Relaxed structures from a DFT study of interstitial C near the interface of SiO2 on the polar faces of 4H-SiC

They can include metastable forms and reference structures, such as a clean host or a free molecule. Learned potentials proposed many of the starting structures, and made any amorphous part.

A periodic cell (C92H8O63Si120, net moment 2 μB), relaxed in r2SCAN:
283
Lattice="11.0972 0 0 -0.4268 11.089 0 -0.8096 0.6209 25.9901" pbc="T T T"
C 4.053 4.643 0.492
C 3.168 7.627 0.615
C 7.959 1.04 0.726
C 4.914 1.649 0.661
C 0.97 5.302 0.717
C 6.156 6.865 0.685
C 8.275 9.024 0.696
C 2.315 10.561 0.749
C 10.849 0.112 0.756
C 1.882 2.386 0.751
C 10.013 3.053 0.776
C 7.031 3.891 0.759
C 9.182 6.067 0.802
C 0.182 8.29 0.79
C 5.3 9.822 0.772
Si 3.616 2.91 1.236
Si 2.751 5.858 1.161
Si 6.593 2.178 1.335
Si 5.736 5.132 1.276
Si 7.853 7.32 1.341
Si 4.876 8.088 1.318
Si 1.894 8.819 1.331
Si 7.033 10.322 1.259
Si 1.458 0.664 1.369
Si 0.604 3.582 1.374
Si 8.736 4.318 1.377
Si -0.226 6.586 1.422
Si 9.983 9.499 1.367
Si 4.029 11.046 1.355
Si 9.632 1.366 1.486
C 2.754 5.847 3.114
C 1.473 0.672 3.248
C 6.6 2.154 3.221
C 3.62 2.906 3.157
C 8.739 4.358 3.249
C 5.733 5.113 3.178
C 7.88 7.319 3.222
C 4.883 8.074 3.202
C 1.909 8.807 3.219
C 10.005 9.523 3.247
C 7.039 10.314 3.178
C 4.038 11.039 3.231
C 9.607 1.39 3.319
C 0.622 3.612 3.251
C -0.217 6.574 3.275
Si 6.177 0.432 3.847
Si 3.189 1.183 3.845
Si 5.315 3.39 3.829
Si 2.343 4.131 3.812
Si 7.443 5.595 3.841
Si 4.454 6.343 3.809
Si 1.502 7.075 3.838
Si 6.598 8.573 3.822
Si 0.215 1.899 3.909
Si 8.304 2.635 3.877
Si 10.45 4.847 3.879
Si 9.588 7.806 3.875
Si 3.612 9.309 3.852
Si 0.625 10.029 3.867
Si 8.732 10.753 3.885
C 6.182 0.422 5.738
C 3.194 1.178 5.745
C 5.324 3.384 5.728
C 2.351 4.13 5.722
C 7.453 5.598 5.732
C 4.465 6.345 5.713
C 1.505 7.077 5.733
C 6.603 8.569 5.721
C 3.619 9.307 5.744
C 0.211 1.902 5.782
C 8.309 2.636 5.757
C 10.453 4.853 5.758
C 9.598 7.81 5.756
C 0.633 10.034 5.76
C 8.737 10.759 5.765
Si 5.741 5.112 6.347
Si 7.879 7.33 6.349
Si 1.492 0.674 6.39
Si 9.591 1.4 6.376
Si 6.6 2.143 6.364
Si 3.623 2.898 6.372
Si 0.65 3.633 6.372
Si 8.74 4.365 6.364
Si 2.774 5.847 6.37
Si -0.204 6.582 6.36
Si 4.898 8.069 6.355
Si 1.919 8.802 6.375
Si 10.023 9.536 6.386
Si 7.029 10.283 6.38
Si 4.049 11.031 6.373
C 9.594 1.398 8.249
C 6.602 2.136 8.246
C 8.75 4.364 8.242
C 5.744 5.114 8.229
C -0.193 6.586 8.236
C 7.884 7.336 8.224
C 4.906 8.067 8.247
C 1.494 0.678 8.278
C 3.628 2.895 8.268
C 0.66 3.634 8.251
C 2.776 5.846 8.268
C 1.924 8.803 8.263
C 10.029 9.541 8.27
C 7.035 10.288 8.269
C 4.053 11.031 8.267
Si 10.057 3.112 8.848
Si 7.013 3.866 8.833
Si 9.185 6.12 8.823
Si 7.893 0.926 8.907
Si 4.903 1.668 8.916
Si 1.928 2.408 8.915
Si 4.053 4.615 8.909
Si 1.071 5.352 8.905
Si 6.188 6.832 8.869
Si 3.207 7.571 8.898
Si 0.216 8.306 8.89
Si 8.315 9.051 8.89
Si 5.33 9.791 8.897
Si 2.348 10.531 8.896
Si -0.647 11.272 8.9
C 10.073 3.099 10.711
C 7.011 3.86 10.688
C 9.195 6.125 10.674
C 7.901 0.932 10.821
C 4.908 1.677 10.834
C 1.93 2.416 10.824
C 4.062 4.616 10.819
C 1.074 5.346 10.818
C 6.2 6.826 10.758
C 3.217 7.572 10.799
C 0.216 8.3 10.78
C 8.316 9.05 10.783
C 5.335 9.793 10.793
C 2.35 10.536 10.779
C -0.647 11.279 10.793
Si 8.759 4.362 11.108
Si 1.495 0.681 11.402
Si 6.629 2.177 11.447
Si 5.795 5.101 11.393
Si 2.788 5.85 11.447
Si -0.225 6.569 11.408
Si 7.91 7.302 11.379
Si 4.94 8.056 11.414
Si 1.922 8.808 11.394
Si 10.032 9.545 11.389
Si 7.042 10.286 11.426
Si 4.054 11.03 11.421
Si 9.612 1.43 11.457
Si 3.624 2.908 11.496
Si 0.626 3.623 11.46
C 8.77 4.348 12.833
C 1.501 0.677 13.26
C 5.836 5.094 13.284
C 2.809 5.861 13.35
C -0.238 6.546 13.325
C 7.936 7.272 13.274
C 4.973 8.046 13.32
C 1.913 8.812 13.267
C 10.035 9.556 13.256
C 7.045 10.286 13.315
C 4.067 11.037 13.303
C 9.613 1.453 13.449
C 6.646 2.193 13.391
C 0.587 3.62 13.419
C 3.602 2.922 13.476
Si 7.662 5.446 13.805
Si 6.195 0.439 13.946
Si 8.384 2.887 13.89
Si 10.227 4.8 13.865
Si 4.565 6.32 13.924
Si 1.484 7.093 13.911
Si 9.625 7.817 13.856
Si 6.686 8.527 13.931
Si 3.652 9.275 13.866
Si 0.637 10.042 13.861
Si 8.749 10.774 13.934
Si 3.188 1.135 13.954
Si 0.261 1.863 14.023
Si 5.367 3.426 13.98
Si 2.264 4.2 14.041
C 8.744 4.415 15.159
H 1.412 7.177 15.369
O 9.543 7.944 15.49
O 0.623 10.178 15.504
O 6.052 0.417 15.563
O 2.988 0.929 15.586
O 5.501 3.649 15.618
O 4.729 6.175 15.569
O 6.982 8.543 15.571
C 3.7 9.046 15.643
O 8.727 10.504 15.567
O 0.493 1.622 15.69
O 1.972 4.487 15.659
Si 8.468 8.991 16.127
Si 1.567 0.45 16.241
H 8.721 4.455 16.245
Si 5.13 4.931 16.542
O 2.792 9.127 16.579
Si 6.133 0.627 17.148
H 10.388 1.751 17.098
Si 2.305 4.992 17.163
O 7.406 1.594 17.391
O 3.83 4.544 17.434
O 2.186 6.594 17.398
O 4.825 1.402 17.732
O 6.205 5.32 17.684
O 8.679 8.938 17.704
Si 2.747 8.036 17.816
O 5.815 10.232 17.832
O 1.292 11.283 17.837
O 10.002 1.521 17.955
O 1.412 4.294 18.311
O 4.294 7.95 18.259
Si 8.569 2.087 18.398
O 8.631 3.723 18.482
O 8.905 6.463 18.715
O 1.724 8.784 18.804
Si 5.454 8.966 18.787
Si 8.347 7.973 18.954
Si 4.564 2.156 19.144
O 6.731 8.03 19.099
Si 1.363 10.334 19.177
Si 5.859 5.001 19.277
O 3.003 2.503 19.364
O 5.493 3.434 19.362
Si 8.674 5.026 19.457
Si 1.847 3.564 19.702
O 8.174 1.415 19.818
H 4.804 5.841 19.827
O -0.085 10.372 19.861
O 7.216 5.178 20.148
O 4.866 9.552 20.161
O 5.046 1.126 20.282
O 0.524 2.851 20.303
O 9.041 8.613 20.255
O 2.49 10.75 20.285
O 9.821 4.796 20.566
O 2.369 4.626 20.847
Si 4.048 10.795 20.765
Si 9.975 9.747 20.924
Si -0.538 3.561 21.318
Si 8.589 1.187 21.353
O 9.052 10.934 21.51
O 1.028 6.708 21.73
O 9.469 2.481 21.782
O -0.282 9.025 22.104
Si 1.619 5.253 22.154
O 7.251 1.047 22.259
O 4.442 10.757 22.328
O 0.372 4.237 22.501
Si 0.177 7.634 22.754
Si 5.587 11.572 23.143
O 9.955 6.78 23.19
O 2.52 5.53 23.472
O 5.229 1.603 23.955
O 1.138 7.911 24.035
O 8.828 4.456 24.094
O 4.05 3.708 24.212
O 9.787 2.036 24.32
O 5.067 5.99 24.297
O 3.931 8.183 24.256
O 6.675 8.245 24.267
O 2.377 10.113 24.326
O 8.707 10.373 24.341
O 6.163 10.651 24.32
O -0.006 11.223 24.326
O 2.602 1.584 24.367
Si 9.587 5.87 24.466
Si 3.653 5.193 24.589
Si 4.032 2.231 24.787
Si 5.317 7.513 24.808
Si 2.435 8.559 24.756
Si 7.317 9.665 24.837
Si 1.491 11.313 24.899
Si 9.633 11.624 24.886
Si 8.808 3.119 25.042
O 7.468 2.127 25.32
O -0.094 5.664 25.276
O 8.548 6.765 25.343
H 0.995 3.02 25.646
H 6.256 4.498 25.654
H -0.646 8.865 25.684
H 4.455 10.454 25.67

A periodic cell (C92H8O63Si120), relaxed in r2SCAN:
283
Lattice="11.0972 0 0 -0.4268 11.089 0 -0.8096 0.6209 25.9901" pbc="T T T"
C 4.063 4.635 0.498
C 4.932 1.634 0.637
C 3.172 7.623 0.619
C 7.963 1.039 0.724
C 1.887 2.38 0.748
C 0.973 5.3 0.718
C 6.16 6.861 0.69
C 8.279 9.023 0.695
C 2.319 10.558 0.749
C 10.853 0.107 0.756
C 10.015 3.05 0.776
C 7.035 3.888 0.766
C 9.184 6.064 0.807
C 0.185 8.286 0.793
C 5.305 9.814 0.773
Si 3.627 2.897 1.225
Si 2.755 5.852 1.162
Si 6.598 2.173 1.336
Si 5.741 5.128 1.284
Si 7.855 7.319 1.345
Si 4.879 8.083 1.323
Si 1.897 8.816 1.333
Si 7.035 10.319 1.259
Si 1.461 0.659 1.369
Si 0.608 3.577 1.372
Si 8.739 4.315 1.381
Si -0.224 6.583 1.426
Si 9.985 9.495 1.369
Si 4.035 11.041 1.351
Si 9.635 1.362 1.484
C 2.753 5.84 3.116
C 1.471 0.665 3.249
C 6.597 2.148 3.223
C 3.622 2.896 3.152
C 5.731 5.109 3.184
C 7.878 7.316 3.226
C 4.881 8.069 3.206
C 1.908 8.802 3.221
C 10.003 9.517 3.25
C 7.037 10.309 3.18
C 4.037 11.033 3.23
C 9.604 1.384 3.319
C 0.622 3.606 3.251
C 8.738 4.353 3.253
C -0.219 6.569 3.279
Si 6.174 0.426 3.85
Si 3.188 1.175 3.846
Si 5.312 3.384 3.832
Si 2.343 4.123 3.812
Si 7.441 5.591 3.845
Si 4.451 6.338 3.814
Si 1.5 7.069 3.842
Si 6.594 8.568 3.827
Si 0.213 1.893 3.909
Si 8.301 2.629 3.879
Si 10.448 4.841 3.882
Si 9.584 7.801 3.88
Si 3.609 9.303 3.855
Si 0.622 10.023 3.87
Si 8.729 10.747 3.888
C 6.174 0.414 5.743
C 3.188 1.169 5.749
C 5.316 3.377 5.733
C 2.346 4.122 5.724
C 7.445 5.591 5.737
C 4.457 6.339 5.719
C 1.497 7.069 5.737
C 6.593 8.561 5.727
C 3.611 9.3 5.75
C 0.204 1.894 5.783
C 8.301 2.628 5.759
C 10.447 4.846 5.76
C 9.588 7.803 5.762
C 0.626 10.026 5.764
C 8.728 10.751 5.769
Si 1.485 0.665 6.393
Si 9.583 1.392 6.377
Si 6.59 2.135 6.368
Si 3.616 2.89 6.377
Si 0.643 3.625 6.373
Si 8.732 4.357 6.364
Si 5.733 5.108 6.353
Si 2.766 5.841 6.375
Si -0.212 6.574 6.365
Si 7.868 7.323 6.356
Si 4.888 8.062 6.364
Si 1.912 8.793 6.381
Si 10.015 9.528 6.39
Si 7.019 10.274 6.387
Si 4.041 11.022 6.381
C 9.582 1.389 8.249
C 8.736 4.355 8.241
C 5.73 5.11 8.237
C -0.207 6.579 8.241
C 7.866 7.328 8.231
C 1.482 0.668 8.282
C 6.587 2.126 8.251
C 3.617 2.885 8.276
C 0.649 3.626 8.252
C 2.764 5.84 8.274
C 4.89 8.059 8.26
C 1.912 8.792 8.271
C 10.018 9.532 8.274
C 7.019 10.276 8.279
C 4.039 11.017 8.278
Si 10.044 3.104 8.846
Si 6.998 3.859 8.83
Si 9.168 6.111 8.822
Si 7.879 0.915 8.906
Si 4.887 1.651 8.928
Si 1.914 2.398 8.917
Si 4.038 4.607 8.915
Si 1.059 5.344 8.908
Si 6.168 6.829 8.889
Si 3.193 7.563 8.917
Si 0.204 8.298 8.899
Si 8.304 9.041 8.895
Si 5.312 9.778 8.916
Si 2.333 10.518 8.906
Si -0.66 11.263 8.902
C 10.056 3.092 10.708
C 6.991 3.853 10.681
C 9.17 6.116 10.67
C 7.883 0.919 10.817
C 1.912 2.406 10.824
C 4.043 4.609 10.824
C 1.059 5.339 10.819
C 6.171 6.829 10.79
C 3.198 7.564 10.826
C 0.201 8.293 10.789
C 8.306 9.038 10.787
C 5.312 9.776 10.821
C 2.324 10.519 10.79
C -0.665 11.271 10.794
C 4.884 1.649 10.853
Si 8.739 4.354 11.102
Si 1.475 0.671 11.405
Si 9.592 1.422 11.449
Si 6.611 2.169 11.428
Si 5.776 5.093 11.397
Si -0.249 6.559 11.398
Si 7.891 7.294 11.389
Si 1.903 8.797 11.433
Si 10.02 9.538 11.396
Si 7.029 10.267 11.422
Si 3.606 2.899 11.492
Si 0.61 3.619 11.455
Si 2.769 5.842 11.465
Si 4.902 8.055 11.482
Si 4.015 10.992 11.459
C 8.748 4.34 12.827
C 1.477 0.673 13.263
C 5.821 5.078 13.284
C -0.273 6.53 13.296
C 7.917 7.264 13.286
C 1.894 8.796 13.304
C 10.023 9.555 13.267
C 7.038 10.26 13.307
C 9.59 1.447 13.437
C 6.634 2.195 13.359
C 0.57 3.621 13.41
C 2.788 5.853 13.374
C 4.928 8.039 13.436
C 4.006 10.982 13.354
C 3.586 2.917 13.457
Si 6.178 0.443 13.848
Si 7.645 5.435 13.806
Si 3.165 1.141 13.94
Si 8.37 2.881 13.88
Si 10.206 4.795 13.853
Si 1.43 7.073 13.921
Si 9.614 7.81 13.852
Si 0.63 10.036 13.888
Si 8.736 10.769 13.929
Si 0.235 1.87 13.997
Si 5.35 3.407 13.957
Si 2.25 4.19 14.049
Si 4.554 6.285 13.958
Si 6.673 8.507 13.97
Si 3.588 9.207 14.119
C 8.728 4.404 15.153
H 1.222 7.064 15.365
O 9.585 7.951 15.488
O 0.66 10.218 15.536
O 2.988 0.996 15.582
O 5.512 3.562 15.598
O 4.773 6.092 15.593
O 7.035 8.505 15.598
O 3.081 8.672 15.628
O 8.707 10.511 15.567
O 0.461 1.667 15.661
O 1.996 4.449 15.673
C 5.504 11.21 15.686
O 4.946 10.11 15.78
Si 8.512 8.987 16.137
Si 1.553 0.537 16.223
H 8.708 4.444 16.24
Si 5.164 4.83 16.55
H 10.453 1.797 17.105
Si 2.383 5.047 17.137
O 2.433 6.656 17.234
Si 3.023 8.17 17.166
Si 6.26 0.791 17.392
O 7.494 1.824 17.365
O 3.861 4.458 17.437
O 6.249 5.174 17.697
O 8.733 8.962 17.712
O 4.516 8.233 17.791
O 1.261 11.486 17.824
O 4.909 1.549 17.87
O 10.069 1.574 17.965
O 2.042 9.053 18.114
O 6.118 10.48 18.174
O 1.463 4.463 18.336
Si 8.673 2.204 18.418
O 8.774 3.822 18.546
O 8.95 6.519 18.749
Si 5.535 9.056 18.726
Si 8.362 8.017 18.966
Si 1.46 10.309 18.955
O 6.747 8.042 19.07
Si 4.517 2.23 19.295
Si 5.857 5.038 19.306
O 2.942 2.543 19.408
Si 8.703 5.114 19.525
O 5.403 3.519 19.615
O 0.026 10.05 19.645
Si 1.827 3.663 19.708
H 4.832 5.992 19.718
O 8.198 1.5 19.797
O 4.762 9.451 20.078
O 7.22 5.238 20.159
O 2.471 10.653 20.199
O 0.466 2.987 20.269
O 8.991 8.659 20.295
O 4.955 1.111 20.367
O 9.784 4.909 20.702
Si 4.014 10.713 20.736
Si 10.07 9.733 20.83
O 2.386 4.657 20.891
Si 8.657 1.198 21.313
O 9.268 11.04 21.349
Si -0.557 3.633 21.362
O 9.46 2.526 21.796
O 1.038 6.72 21.757
O -0.242 9.047 22.07
O 7.322 0.919 22.203
Si 1.631 5.272 22.194
O 4.491 10.633 22.285
O 0.389 4.251 22.547
Si 0.181 7.661 22.758
Si 5.607 11.517 23.083
O 9.952 6.818 23.203
O 2.531 5.542 23.511
O 5.217 1.582 23.831
O 1.13 7.936 24.047
O 8.837 4.465 24.093
O 4.085 3.705 24.209
O 9.779 2.035 24.323
O 5.086 5.987 24.306
O 3.932 8.174 24.262
O 6.674 8.254 24.266
O 2.395 10.118 24.33
O 8.709 10.377 24.325
O 6.165 10.666 24.325
O 0.001 11.229 24.326
O 2.616 1.583 24.357
Si 9.588 5.885 24.466
Si 3.678 5.184 24.603
Si 4.066 2.211 24.745
Si 5.323 7.513 24.812
Si 2.441 8.562 24.761
Si 7.319 9.671 24.834
Si 1.5 11.317 24.898
Si 9.637 11.623 24.884
Si 8.803 3.126 25.04
O 7.45 2.143 25.315
O -0.094 5.674 25.277
O 8.541 6.765 25.348
H 0.996 3.012 25.643
H 6.258 4.498 25.662
H -0.645 8.86 25.688
H 4.461 10.444 25.671

A periodic cell (C92H8O63Si120, charge +2), relaxed in r2SCAN:
283
Lattice="11.0972 0 0 -0.4268 11.089 0 -0.8096 0.6209 25.9901" pbc="T T T"
C 4.056 4.651 0.491
C 3.173 7.635 0.616
C 7.962 1.048 0.725
C 4.918 1.656 0.66
C 0.974 5.311 0.715
C 6.162 6.873 0.686
C 8.283 9.029 0.705
C 2.318 10.568 0.749
C 10.852 0.119 0.757
C 1.886 2.393 0.751
C 10.015 3.06 0.775
C 7.034 3.898 0.76
C 9.185 6.073 0.803
C 0.187 8.297 0.792
C 5.302 9.828 0.776
Si 3.619 2.917 1.231
Si 2.754 5.865 1.156
Si 6.596 2.186 1.332
Si 5.739 5.14 1.273
Si 7.857 7.325 1.342
Si 4.88 8.095 1.317
Si 1.899 8.827 1.328
Si 7.036 10.329 1.254
Si 1.461 0.671 1.365
Si 0.606 3.589 1.369
Si 8.739 4.325 1.373
Si -0.223 6.594 1.419
Si 9.989 9.506 1.368
Si 4.032 11.054 1.353
Si 9.634 1.373 1.482
C 2.756 5.854 3.114
C 1.475 0.679 3.249
C 6.601 2.162 3.224
C 3.623 2.913 3.158
C 5.735 5.121 3.18
C 7.882 7.326 3.227
C 4.886 8.081 3.205
C 1.912 8.815 3.22
C 7.041 10.321 3.18
C 4.04 11.046 3.233
C 9.608 1.398 3.32
C 0.624 3.62 3.251
C 8.74 4.366 3.25
C -0.216 6.581 3.276
C 10.008 9.53 3.252
Si 6.18 0.439 3.842
Si 3.191 1.19 3.838
Si 5.317 3.398 3.824
Si 2.344 4.138 3.804
Si 7.445 5.603 3.838
Si 4.456 6.35 3.804
Si 1.503 7.082 3.831
Si 6.6 8.581 3.818
Si 3.614 9.316 3.845
Si 0.216 1.907 3.902
Si 8.306 2.643 3.872
Si 10.45 4.853 3.873
Si 9.589 7.813 3.872
Si 0.627 10.036 3.861
Si 8.733 10.761 3.88
C 6.184 0.43 5.742
C 3.195 1.185 5.747
C 5.325 3.393 5.733
C 2.35 4.136 5.721
C 7.454 5.606 5.739
C 4.465 6.352 5.716
C 1.503 7.083 5.734
C 6.604 8.576 5.726
C 3.62 9.314 5.747
C 0.21 1.909 5.783
C 8.31 2.644 5.76
C 10.452 4.859 5.76
C 9.596 7.817 5.762
C 0.633 10.041 5.762
C 8.736 10.767 5.768
Si 5.743 5.122 6.343
Si 7.878 7.338 6.347
Si 4.899 8.077 6.345
Si 1.492 0.682 6.377
Si 9.59 1.407 6.368
Si 6.601 2.152 6.356
Si 3.623 2.907 6.36
Si 0.649 3.64 6.361
Si 8.739 4.372 6.359
Si 2.773 5.853 6.357
Si -0.206 6.586 6.35
Si 1.919 8.807 6.361
Si 10.021 9.544 6.376
Si 7.029 10.29 6.375
Si 4.051 11.039 6.362
C 6.604 2.146 8.25
C 5.746 5.127 8.239
C -0.199 6.589 8.238
C 7.88 7.346 8.238
C 1.492 0.686 8.277
C 9.593 1.405 8.254
C 3.628 2.904 8.268
C 0.656 3.64 8.252
C 8.747 4.371 8.251
C 2.773 5.85 8.265
C 4.907 8.076 8.25
C 1.922 8.806 8.263
C 10.026 9.55 8.272
C 7.034 10.294 8.28
C 4.055 11.038 8.269
Si 10.053 3.119 8.842
Si 7.01 3.875 8.832
Si 9.179 6.125 8.82
Si 7.89 0.934 8.901
Si 4.905 1.678 8.899
Si 1.927 2.417 8.896
Si 4.054 4.625 8.894
Si 1.067 5.356 8.892
Si 6.183 6.845 8.874
Si 3.212 7.57 8.873
Si 0.207 8.308 8.865
Si 8.314 9.06 8.889
Si 5.33 9.797 8.891
Si 2.349 10.54 8.868
Si -0.648 11.28 8.886
C 10.067 3.104 10.717
C 7.004 3.871 10.699
C 9.181 6.131 10.683
C 7.897 0.939 10.831
C 4.908 1.691 10.83
C 1.932 2.425 10.821
C 4.063 4.63 10.813
C 1.068 5.347 10.822
C 6.189 6.849 10.792
C 3.222 7.565 10.786
C 0.202 8.299 10.767
C 8.318 9.061 10.806
C 5.332 9.801 10.812
C 2.352 10.539 10.765
C -0.645 11.286 10.8
Si 8.751 4.367 11.111
Si 1.92 8.791 11.297
Si 1.503 0.692 11.361
Si 9.605 1.437 11.448
Si 6.627 2.186 11.447
Si 5.789 5.115 11.398
Si 2.784 5.847 11.43
Si -0.239 6.564 11.391
Si 7.906 7.313 11.39
Si 4.919 8.074 11.428
Si 10.035 9.553 11.374
Si 7.043 10.297 11.434
Si 4.055 11.051 11.386
Si 3.628 2.929 11.466
Si 0.619 3.621 11.45
C 8.759 4.351 12.842
C 1.899 8.773 13.169
C 1.528 0.682 13.258
C 5.829 5.12 13.301
C 2.799 5.859 13.347
C -0.257 6.536 13.321
C 7.923 7.289 13.298
C 10.053 9.566 13.297
C 7.044 10.291 13.338
C 4.057 11.08 13.292
C 6.639 2.198 13.412
C 3.61 2.963 13.443
C 0.582 3.6 13.44
C 4.914 8.089 13.44
C 9.606 1.45 13.46
Si 0.682 10.036 13.684
Si 7.658 5.453 13.821
Si 3.579 9.358 13.765
Si 3.216 1.217 13.913
Si 8.377 2.895 13.905
Si 10.214 4.787 13.877
Si 1.458 7.058 13.861
Si 9.62 7.808 13.875
Si 6.2 0.447 13.967
Si 0.25 1.831 13.996
Si 5.37 3.447 13.985
Si 2.259 4.199 14.035
Si 4.542 6.315 13.958
Si 6.681 8.544 13.972
Si 8.744 10.784 13.958
C 8.74 4.418 15.175
H 1.415 7.212 15.323
O 9.569 7.958 15.509
C 2.649 9.458 15.454
O 1.342 10.025 15.508
O 3.077 1.125 15.589
O 5.485 3.654 15.623
O 4.678 6.174 15.605
O 6.99 8.557 15.606
O 8.77 10.497 15.59
O 5.56 11.423 15.579
O 0.481 1.37 15.666
O 1.968 4.453 15.661
Si 8.479 8.986 16.16
Si 1.748 0.58 16.31
H 8.721 4.454 16.261
O 3.021 8.81 16.422
Si 5.118 4.922 16.567
H 10.263 1.508 17.054
Si 6.138 0.586 17.166
Si 2.293 4.917 17.179
O 7.423 1.539 17.363
O 2.163 6.534 17.422
O 3.822 4.508 17.451
O 6.192 5.319 17.699
O 8.702 8.924 17.73
O 4.832 1.351 17.762
O 5.806 10.18 17.832
O 1.409 11.28 17.849
Si 2.778 7.918 17.883
O 9.995 1.461 17.978
O 1.401 4.214 18.311
O 4.308 7.926 18.305
Si 8.56 2.052 18.407
O 8.634 3.688 18.457
O 8.927 6.43 18.698
O 1.751 8.814 18.693
Si 5.492 8.939 18.834
Si 8.379 7.936 18.972
O 6.76 7.993 19.11
Si 4.583 2.126 19.176
Si 1.403 10.324 19.222
O 5.521 3.4 19.347
Si 5.884 4.97 19.3
O 3.018 2.47 19.374
Si 8.704 4.988 19.444
Si 1.853 3.524 19.731
O 8.14 1.407 19.825
O -0.064 10.342 19.828
H 4.825 5.796 19.866
O 7.251 5.145 20.145
O 4.903 9.527 20.195
O 5.056 1.098 20.312
O 0.546 2.793 20.332
O 9.08 8.579 20.261
O 2.526 10.685 20.32
O 9.866 4.756 20.528
O 2.368 4.62 20.833
Si 4.087 10.765 20.82
Si 9.996 9.733 20.927
Si -0.521 3.532 21.331
Si 8.587 1.173 21.358
O 9.07 10.928 21.47
O 1.033 6.702 21.719
O 9.465 2.469 21.774
O -0.24 9.029 22.091
Si 1.625 5.25 22.156
O 7.262 1.016 22.268
O 4.472 10.723 22.37
O 0.384 4.227 22.499
Si 0.193 7.629 22.759
O 9.963 6.788 23.185
Si 5.605 11.57 23.182
O 2.532 5.534 23.461
O 5.23 1.618 23.941
O 1.155 7.904 24.032
O 8.834 4.464 24.089
O 4.055 3.716 24.21
O 9.783 2.041 24.315
O 5.074 5.999 24.295
O 3.94 8.194 24.256
O 6.68 8.26 24.262
O 2.375 10.118 24.32
O 8.715 10.377 24.335
O -0.004 11.235 24.321
O 2.608 1.59 24.363
O 6.175 10.671 24.37
Si 9.588 5.88 24.467
Si 3.663 5.201 24.588
Si 4.034 2.24 24.786
Si 5.325 7.522 24.807
Si 2.444 8.566 24.757
Si 7.332 9.666 24.848
Si 1.493 11.321 24.897
Si 9.636 11.632 24.885
Si 8.808 3.128 25.04
O 7.467 2.138 25.32
O -0.091 5.674 25.274
O 8.549 6.775 25.343
H 0.998 3.026 25.645
H 6.258 4.505 25.655
H -0.644 8.874 25.686
H 4.452 10.458 25.674
